Relaxed surfaces of Co4SiGe3 (R3)

Miller indices refer to the conventional cell with roughly a = 6.4 Å, c = 7.9 Å. A slab's termination, or an adsorbate's site, needn't be the most stable one. Unless it was free, the lattice is the bulk crystal's, which may come from another functional.

A (11-20) slab (12 Co, 9 Ge and 3 Si atoms), relaxed in RPBE with the first 12 atoms held:
24
Lattice="4.62 0 0 -0.0579 6.5129 0 0 0 23.3989" pbc="T T F"
Ge 3.953 3.162 5.735
Ge 2.942 0.508 6.248
Co 1.669 2.586 6.468
Co 0.579 0.06 7.116
Co 2.955 4.846 7.267
Si 0.725 4.365 7.767
Co 3.993 2.412 8.042
Ge 1.553 1.639 8.585
Ge 3.837 6.512 9.037
Ge 3.016 3.851 9.612
Co 1.596 5.774 9.614
Co 0.609 3.229 10.35
Co 2.908 1.603 10.571
Si 0.734 1.026 11.291
Co 3.935 5.677 11.266
Ge 1.516 4.931 11.851
Ge 3.85 3.215 12.276
Co 1.619 2.496 12.814
Ge 3.066 0.541 13.19
Co 0.7 0.024 13.636
Co 2.849 4.762 13.772
Si 0.611 4.37 14.449
Co 4.007 2.424 14.47
Ge 1.64 1.904 15.193

A (11-20) slab (12 Co, 9 Ge and 3 Si atoms), relaxed in RPBE with the first 12 atoms held:
24
Lattice="4.62 0 0 -0.0579 6.5129 0 0 0 23.3989" pbc="T T F"
Ge 1.657 1.903 5.71
Co 4.024 2.427 6.417
Si 0.617 4.387 6.423
Co 2.85 4.782 7.107
Co 0.709 0.031 7.266
Ge 3.079 0.549 7.731
Co 1.634 2.499 8.089
Ge 3.866 3.255 8.585
Ge 1.524 4.896 9.037
Si 0.737 1.052 9.636
Co 3.964 5.66 9.636
Co 2.919 1.611 10.352
Co 0.607 3.225 10.555
Ge 3.018 3.87 11.305
Co 1.585 5.764 11.277
Ge 3.817 6.502 11.867
Ge 1.564 1.64 12.299
Co 3.997 2.411 12.854
Si 0.723 4.364 13.133
Co 2.952 4.847 13.638
Co 0.579 0.063 13.774
Co 1.668 2.582 14.424
Ge 2.942 0.51 14.652
Ge 3.953 3.157 15.162

A (11-20) slab with Cl added as an adsorbate (1 Cl, 24 Co, 18 Ge and 6 Si atoms), relaxed in RPBE with the first 24 atoms held:
49
Lattice="4.5621 6.5129 0 -4.6779 6.5129 0 0 0 23.3989" pbc="T T F"
Ge -0.667 3.162 5.735
Ge -0.725 9.675 5.735
Ge -1.736 7.021 6.248
Ge 2.884 7.021 6.248
Co 1.669 2.586 6.468
Co 1.611 9.099 6.468
Co -4.099 6.573 7.116
Co 0.521 6.573 7.116
Co -1.665 4.846 7.267
Co 2.955 4.846 7.267
Si 0.725 4.365 7.767
Si 0.667 10.878 7.767
Co -0.627 2.412 8.042
Co -0.685 8.925 8.042
Ge -3.125 8.152 8.585
Ge 1.495 8.152 8.585
Ge -0.783 6.512 9.037
Ge 3.837 6.512 9.037
Ge -1.604 3.851 9.612
Co -3.024 5.774 9.614
Co 1.596 5.774 9.614
Ge -1.662 10.364 9.612
Co 0.609 3.229 10.35
Co 0.552 9.742 10.35
Co -1.779 8.116 10.576
Co 2.852 8.117 10.586
Co -0.668 5.694 11.267
Co 3.938 5.679 11.261
Si -3.952 7.544 11.284
Si 0.695 7.553 11.298
Ge -3.109 4.921 11.839
Ge 1.524 4.918 11.825
Ge -0.78 3.196 12.305
Ge -0.835 9.738 12.254
Co 1.602 2.501 12.835
Co 1.542 8.991 12.93
Ge -1.638 7.049 13.116
Ge 3.016 7.085 13.174
Co -3.983 6.515 13.625
Co 0.619 6.454 13.599
Co -1.769 4.771 13.734
Co 2.865 4.796 13.731
Si 0.665 4.338 14.425
Si 0.569 10.853 14.414
Co -0.843 9.01 14.478
Co -0.508 2.434 14.55
Ge 1.068 8.064 15.197
Ge -3.023 8.281 15.196
Cl 2.91 8.559 16.539

A (11-20) slab with Cl added as an adsorbate (1 Cl, 24 Co, 18 Ge and 6 Si atoms), relaxed in RPBE with the first 24 atoms held:
49
Lattice="4.5621 6.5129 0 -4.6779 6.5129 0 0 0 23.3989" pbc="T T F"
Ge -0.667 3.162 5.735
Ge -0.725 9.675 5.735
Ge -1.736 7.021 6.248
Ge 2.884 7.021 6.248
Co 1.669 2.586 6.468
Co 1.611 9.099 6.468
Co -4.099 6.573 7.116
Co 0.521 6.573 7.116
Co -1.665 4.846 7.267
Co 2.955 4.846 7.267
Si 0.725 4.365 7.767
Si 0.667 10.878 7.767
Co -0.627 2.412 8.042
Co -0.685 8.925 8.042
Ge -3.125 8.152 8.585
Ge 1.495 8.152 8.585
Ge -0.783 6.512 9.037
Ge 3.837 6.512 9.037
Ge -1.604 3.851 9.612
Co -3.024 5.774 9.614
Co 1.596 5.774 9.614
Ge -1.662 10.364 9.612
Co 0.609 3.229 10.35
Co 0.552 9.742 10.35
Co -1.768 8.115 10.556
Co 2.853 8.118 10.566
Co -0.694 5.669 11.264
Co 3.924 5.669 11.268
Si -3.948 7.53 11.281
Si 0.677 7.535 11.28
Ge -3.103 4.927 11.853
Ge 1.501 4.931 11.879
Ge -0.752 3.233 12.282
Ge -0.837 9.741 12.273
Co 1.64 2.461 12.79
Co 1.566 9.008 12.792
Ge -1.603 7.034 13.188
Ge 3.006 7.052 13.22
Co -3.981 6.54 13.619
Co 0.652 6.553 13.61
Co -1.787 4.746 13.805
Co 2.804 4.755 13.807
Co -0.554 2.474 14.445
Si 0.524 10.903 14.447
Co -0.648 8.931 14.451
Si 0.563 4.535 14.798
Ge -2.994 8.449 15.15
Ge 1.635 8.519 15.188
Cl 0.668 4.866 16.91

A (11-20) slab with Cl added as an adsorbate (1 Cl, 24 Co, 18 Ge and 6 Si atoms), relaxed in RPBE with the first 24 atoms held:
49
Lattice="4.5621 6.5129 0 -4.6779 6.5129 0 0 0 23.3989" pbc="T T F"
Ge -3.021 8.416 5.71
Ge 1.599 8.416 5.71
Co -0.596 2.427 6.417
Si 0.617 4.387 6.423
Co -0.654 8.94 6.417
Si 0.559 10.9 6.423
Co -1.77 4.782 7.107
Co 2.85 4.782 7.107
Co -3.968 6.544 7.266
Co 0.652 6.544 7.266
Ge -1.598 7.062 7.731
Ge 3.022 7.062 7.731
Co 1.634 2.499 8.089
Co 1.576 9.012 8.089
Ge -0.754 3.255 8.585
Ge -0.812 9.768 8.585
Ge -3.096 4.896 9.037
Ge 1.524 4.896 9.037
Si 0.737 1.052 9.636
Co -0.656 5.66 9.636
Co 3.964 5.66 9.636
Si 0.679 7.565 9.636
Co -1.759 8.124 10.352
Co 2.861 8.124 10.352
Co 0.61 3.226 10.568
Co 0.546 9.74 10.559
Ge -1.584 3.855 11.31
Co -3.025 5.749 11.281
Co 1.59 5.766 11.271
Ge -1.661 10.381 11.29
Ge -0.797 6.508 11.851
Ge 3.817 6.515 11.86
Ge 1.497 8.144 12.28
Ge -3.113 8.171 12.326
Co -0.7 8.916 12.862
Co -0.606 2.438 12.951
Si 0.744 4.342 13.115
Si 0.632 10.879 13.074
Co -1.711 4.912 13.6
Co 2.954 4.859 13.611
Co -4.1 6.573 13.753
Co 0.535 6.553 13.751
Co 1.483 9.036 14.432
Co 1.783 2.558 14.502
Ge -1.695 7.029 14.634
Ge 2.886 7.015 14.626
Ge -1.068 3.327 15.135
Ge -0.69 9.754 15.158
Cl 0.7 3.001 16.586

A (11-20) slab with OH added as an adsorbate (24 Co, 18 Ge, 1 H, 1 O and 6 Si atoms), relaxed in RPBE with the first 24 atoms held:
50
Lattice="4.5621 6.5129 0 -4.6779 6.5129 0 0 0 23.3989" pbc="T T F"
Ge -0.667 3.162 5.735
Ge -0.725 9.675 5.735
Ge -1.736 7.021 6.248
Ge 2.884 7.021 6.248
Co 1.669 2.586 6.468
Co 1.611 9.099 6.468
Co -4.099 6.573 7.116
Co 0.521 6.573 7.116
Co -1.665 4.846 7.267
Co 2.955 4.846 7.267
Si 0.725 4.365 7.767
Si 0.667 10.878 7.767
Co -0.627 2.412 8.042
Co -0.685 8.925 8.042
Ge -3.125 8.152 8.585
Ge 1.495 8.152 8.585
Ge -0.783 6.512 9.037
Ge 3.837 6.512 9.037
Ge -1.604 3.851 9.612
Co -3.024 5.774 9.614
Co 1.596 5.774 9.614
Ge -1.662 10.364 9.612
Co 0.609 3.229 10.35
Co 0.552 9.742 10.35
Co -1.766 8.119 10.565
Co 2.853 8.115 10.551
Co -0.698 5.668 11.267
Co 3.928 5.674 11.267
Si -3.941 7.536 11.283
Si 0.669 7.528 11.278
Ge -3.124 4.927 11.888
Ge 1.516 4.93 11.85
Ge -0.777 3.231 12.271
Ge -0.808 9.751 12.283
Co 1.626 2.498 12.793
Co 1.587 8.971 12.772
Ge 3.014 7.038 13.204
Ge -1.616 7.051 13.227
Co 0.638 6.548 13.616
Co -3.969 6.557 13.62
Co -1.819 4.75 13.811
Co 2.824 4.751 13.797
Si 0.586 4.395 14.447
Co -0.616 9.002 14.446
Co -0.596 2.432 14.452
Si 0.455 11.087 14.864
Ge 1.621 8.53 15.143
Ge -2.991 8.511 15.182
O 0.52 11.306 16.537
H -3.565 5.59 16.823

A (11-20) slab (24 Co, 18 Ge and 6 Si atoms), relaxed in RPBE with the first 24 atoms held:
48
Lattice="4.5621 6.5129 0 -4.6779 6.5129 0 0 0 23.3989" pbc="T T F"
Ge -0.667 3.162 5.735
Ge -0.725 9.675 5.735
Ge -1.736 7.021 6.248
Ge 2.884 7.021 6.248
Co 1.669 2.586 6.468
Co 1.611 9.099 6.468
Co -4.099 6.573 7.116
Co 0.521 6.573 7.116
Co -1.665 4.846 7.267
Co 2.955 4.846 7.267
Si 0.725 4.365 7.767
Si 0.667 10.878 7.767
Co -0.627 2.412 8.042
Co -0.685 8.925 8.042
Ge -3.125 8.152 8.585
Ge 1.495 8.152 8.585
Ge -0.783 6.512 9.037
Ge 3.837 6.512 9.037
Ge -1.604 3.851 9.612
Co -3.024 5.774 9.614
Co 1.596 5.774 9.614
Ge -1.662 10.364 9.612
Co 0.609 3.229 10.35
Co 0.552 9.742 10.35
Co -1.771 8.115 10.568
Co 2.849 8.115 10.568
Co -0.684 5.677 11.265
Co 3.936 5.678 11.265
Si -3.94 7.537 11.29
Si 0.679 7.537 11.289
Ge -3.104 4.926 11.851
Ge 1.517 4.926 11.851
Ge -0.77 3.209 12.275
Ge -0.828 9.721 12.275
Co 1.619 2.493 12.815
Co 1.561 9.005 12.815
Ge -1.609 7.052 13.195
Ge 3.01 7.052 13.194
Co -3.975 6.533 13.636
Co 0.646 6.533 13.636
Co -1.766 4.76 13.771
Co 2.855 4.76 13.771
Si 0.614 4.362 14.443
Si 0.556 10.875 14.443
Co -0.61 2.415 14.471
Co -0.668 8.928 14.471
Ge -3.031 8.419 15.195
Ge 1.589 8.42 15.195

A (01-12) slab (12 Co, 9 Ge and 3 Si atoms), relaxed in RPBE with the first 12 atoms held:
24
Lattice="4.62 0 0 0 6.5541 0 0 0 23.3313" pbc="T T F"
Si 3.876 6.318 5.895
Ge 2.876 3.751 6.219
Co 1.618 5.804 6.419
Co 0.466 3.389 7.124
Co 3.01 1.574 7.219
Ge 0.736 1.124 7.68
Co 3.977 5.631 8.08
Ge 1.572 4.891 8.569
Si 3.854 3.277 9.016
Ge 3.038 0.599 9.603
Co 1.672 2.561 9.575
Co 0.598 0 10.367
Co 2.968 4.903 10.531
Co 3.966 2.38 11.182
Ge 0.729 4.31 11.255
Ge 1.552 1.646 11.818
Si 3.886 6.547 12.242
Co 1.71 5.836 12.77
Ge 3.098 3.823 13.115
Co 0.737 3.341 13.61
Co 2.934 1.519 13.682
Co 4.012 5.706 14.332
Ge 0.659 1.164 14.57
Ge 1.657 5.133 15.116

A (01-12) slab (12 Co, 9 Ge and 3 Si atoms), relaxed in RPBE with the first 13 atoms held:
24
Lattice="4.62 0 0 0 6.5541 0 0 0 23.3313" pbc="T T F"
Ge 1.671 5.122 5.728
Ge 0.669 1.158 6.266
Co 4.028 5.695 6.509
Co 2.944 1.509 7.146
Co 0.749 3.333 7.236
Ge 3.11 3.812 7.727
Co 1.727 5.822 8.075
Si 3.895 6.546 8.591
Ge 1.575 1.626 9.016
Co 3.982 2.365 9.638
Ge 0.725 4.329 9.612
Co 2.966 4.905 10.35
Co 0.598 0 10.464
Ge 3.049 0.631 11.256
Co 1.647 2.539 11.268
Si 3.836 3.257 11.823
Ge 1.566 4.888 12.261
Co 3.971 5.627 12.753
Ge 0.729 1.119 13.17
Co 3.003 1.571 13.627
Co 0.456 3.387 13.711
Co 1.609 5.797 14.417
Ge 2.867 3.748 14.619
Si 3.867 6.308 14.942

A (01-12) slab with Cl added as an adsorbate (1 Cl, 24 Co, 18 Ge and 6 Si atoms), relaxed in RPBE with the first 26 atoms held:
49
Lattice="4.62 6.5541 0 -4.62 6.5541 0 0 0 23.3313" pbc="T T F"
Ge -2.949 5.122 5.728
Ge 1.671 5.122 5.728
Ge 0.669 1.158 6.266
Ge 0.669 7.713 6.266
Co -0.592 5.695 6.509
Co -0.592 12.249 6.509
Co -1.676 8.064 7.146
Co 2.944 8.064 7.146
Co 0.749 3.333 7.236
Co 0.749 9.887 7.236
Ge -1.51 3.812 7.727
Ge -1.51 10.366 7.727
Co -2.893 5.822 8.075
Co 1.727 5.822 8.075
Si -0.725 6.546 8.591
Si 3.895 6.546 8.591
Ge -3.045 8.18 9.016
Ge 1.575 8.18 9.016
Co -0.638 2.365 9.638
Ge 0.725 4.329 9.612
Co -0.638 8.919 9.638
Ge 0.725 10.883 9.612
Co -1.654 4.905 10.35
Co 2.966 4.905 10.35
Co -4.022 6.554 10.464
Co 0.598 6.554 10.464
Ge 3.044 7.181 11.241
Co 1.656 2.533 11.262
Ge -1.559 7.175 11.251
Co 1.646 9.091 11.256
Si -0.792 3.262 11.817
Si -0.778 9.814 11.81
Ge -3.061 4.887 12.241
Ge 1.561 4.909 12.275
Co 3.957 5.62 12.763
Co -0.649 5.662 12.85
Ge 0.7 1.129 13.096
Ge 0.737 7.645 13.143
Co -1.656 8.194 13.576
Co 2.996 8.162 13.591
Co 0.467 3.39 13.677
Co 0.489 9.916 13.679
Co -3.135 5.777 14.411
Co 1.763 5.793 14.467
Ge -1.744 3.778 14.583
Ge -1.694 10.308 14.6
Si 3.916 6.403 14.945
Si -1.108 6.489 14.925
Cl 0.427 6.3 16.445

A (01-12) slab with Cl added as an adsorbate (1 Cl, 24 Co, 18 Ge and 6 Si atoms), relaxed in RPBE with the first 24 atoms held:
49
Lattice="4.62 6.5541 0 -4.62 6.5541 0 0 0 23.3313" pbc="T T F"
Si -0.744 6.318 5.895
Si 3.876 6.318 5.895
Ge -1.744 3.751 6.219
Ge -1.744 10.305 6.219
Co -3.002 5.804 6.419
Co 1.618 5.804 6.419
Co 0.466 3.389 7.124
Co 0.466 9.943 7.124
Co -1.61 8.128 7.219
Co 3.01 8.128 7.219
Ge 0.736 1.124 7.68
Ge 0.736 7.678 7.68
Co -0.643 5.631 8.08
Co -0.643 12.185 8.08
Ge -3.048 4.891 8.569
Ge 1.572 4.891 8.569
Si -0.766 3.277 9.016
Si -0.766 9.831 9.016
Co 1.672 2.561 9.575
Ge -1.582 7.153 9.603
Ge 3.038 7.153 9.603
Co 1.672 9.115 9.575
Co -4.022 6.554 10.367
Co 0.598 6.554 10.367
Co -1.65 4.903 10.544
Co 2.964 4.902 10.535
Co -0.652 2.38 11.177
Ge 0.724 4.31 11.24
Co -0.645 8.949 11.184
Ge 0.74 10.88 11.251
Ge -3.071 8.189 11.813
Ge 1.559 8.196 11.797
Si 3.869 6.563 12.223
Si -0.732 6.525 12.268
Co 1.69 5.842 12.778
Co -2.913 5.82 12.857
Ge -1.517 3.853 13.099
Ge -1.555 10.374 13.053
Co 0.729 3.32 13.588
Co 0.696 9.809 13.551
Co -1.682 8.072 13.657
Co 2.945 8.104 13.654
Co -0.52 5.708 14.398
Co 3.864 5.771 14.353
Ge 0.67 1.151 14.54
Ge 0.698 7.698 14.548
Ge -3.406 4.901 15.075
Ge 1.677 5.041 15.113
Cl -1.624 5.258 16.5

A (01-12) slab (24 Co, 18 Ge and 6 Si atoms), relaxed in RPBE with the first 26 atoms held:
48
Lattice="4.62 6.5541 0 -4.62 6.5541 0 0 0 23.3313" pbc="T T F"
Ge -2.949 5.122 5.728
Ge 1.671 5.122 5.728
Ge 0.669 1.158 6.266
Ge 0.669 7.713 6.266
Co -0.592 5.695 6.509
Co -0.592 12.249 6.509
Co -1.676 8.064 7.146
Co 2.944 8.064 7.146
Co 0.749 3.333 7.236
Co 0.749 9.887 7.236
Ge -1.51 3.812 7.727
Ge -1.51 10.366 7.727
Co -2.893 5.822 8.075
Co 1.727 5.822 8.075
Si -0.725 6.546 8.591
Si 3.895 6.546 8.591
Ge -3.045 8.18 9.016
Ge 1.575 8.18 9.016
Co -0.638 2.365 9.638
Ge 0.725 4.329 9.612
Co -0.638 8.919 9.638
Ge 0.725 10.883 9.612
Co -1.654 4.905 10.35
Co 2.966 4.905 10.35
Co -4.022 6.554 10.464
Co 0.598 6.554 10.464
Co 1.646 2.543 11.268
Ge -1.568 7.191 11.256
Ge 3.051 7.191 11.254
Co 1.643 9.096 11.269
Si -0.783 3.261 11.824
Si -0.782 9.816 11.825
Ge -3.053 4.896 12.259
Ge 1.565 4.897 12.259
Co -0.65 5.634 12.753
Co 3.97 5.634 12.752
Ge 0.73 1.128 13.173
Ge 0.729 7.683 13.178
Co -1.617 8.135 13.624
Co 3.003 8.135 13.622
Co 0.457 3.398 13.711
Co 0.456 9.953 13.713
Co -3.012 5.804 14.415
Co 1.606 5.805 14.417
Ge -1.753 3.757 14.621
Ge -1.755 10.312 14.617
Si -0.755 6.316 14.943
Si 3.867 6.314 14.941

A (01-12) slab with OH added as an adsorbate (24 Co, 18 Ge, 1 H, 1 O and 6 Si atoms), relaxed in RPBE with the first 26 atoms held:
50
Lattice="4.62 6.5541 0 -4.62 6.5541 0 0 0 23.3313" pbc="T T F"
Ge -2.949 5.122 5.728
Ge 1.671 5.122 5.728
Ge 0.669 1.158 6.266
Ge 0.669 7.713 6.266
Co -0.592 5.695 6.509
Co -0.592 12.249 6.509
Co -1.676 8.064 7.146
Co 2.944 8.064 7.146
Co 0.749 3.333 7.236
Co 0.749 9.887 7.236
Ge -1.51 3.812 7.727
Ge -1.51 10.366 7.727
Co -2.893 5.822 8.075
Co 1.727 5.822 8.075
Si -0.725 6.546 8.591
Si 3.895 6.546 8.591
Ge -3.045 8.18 9.016
Ge 1.575 8.18 9.016
Co -0.638 2.365 9.638
Ge 0.725 4.329 9.612
Co -0.638 8.919 9.638
Ge 0.725 10.883 9.612
Co -1.654 4.905 10.35
Co 2.966 4.905 10.35
Co -4.022 6.554 10.464
Co 0.598 6.554 10.464
Ge -1.567 7.175 11.248
Ge 3.051 7.182 11.243
Co 1.654 2.533 11.267
Co 1.65 9.092 11.256
Si -0.789 3.264 11.821
Si -0.779 9.814 11.814
Ge -3.062 4.886 12.247
Ge 1.564 4.899 12.267
Co 3.961 5.623 12.764
Co -0.648 5.653 12.825
Ge 0.704 1.132 13.122
Ge 0.737 7.649 13.106
Co -1.648 8.182 13.592
Co 2.994 8.161 13.602
Co 0.466 3.397 13.69
Co 0.487 9.914 13.687
Co -3.117 5.784 14.417
Co 1.743 5.791 14.441
Ge -1.744 3.778 14.595
Ge -1.701 10.309 14.61
Si 3.903 6.387 14.95
Si -1.058 6.457 14.912
O 0.245 6.276 16.038
H 0.48 7.086 16.523
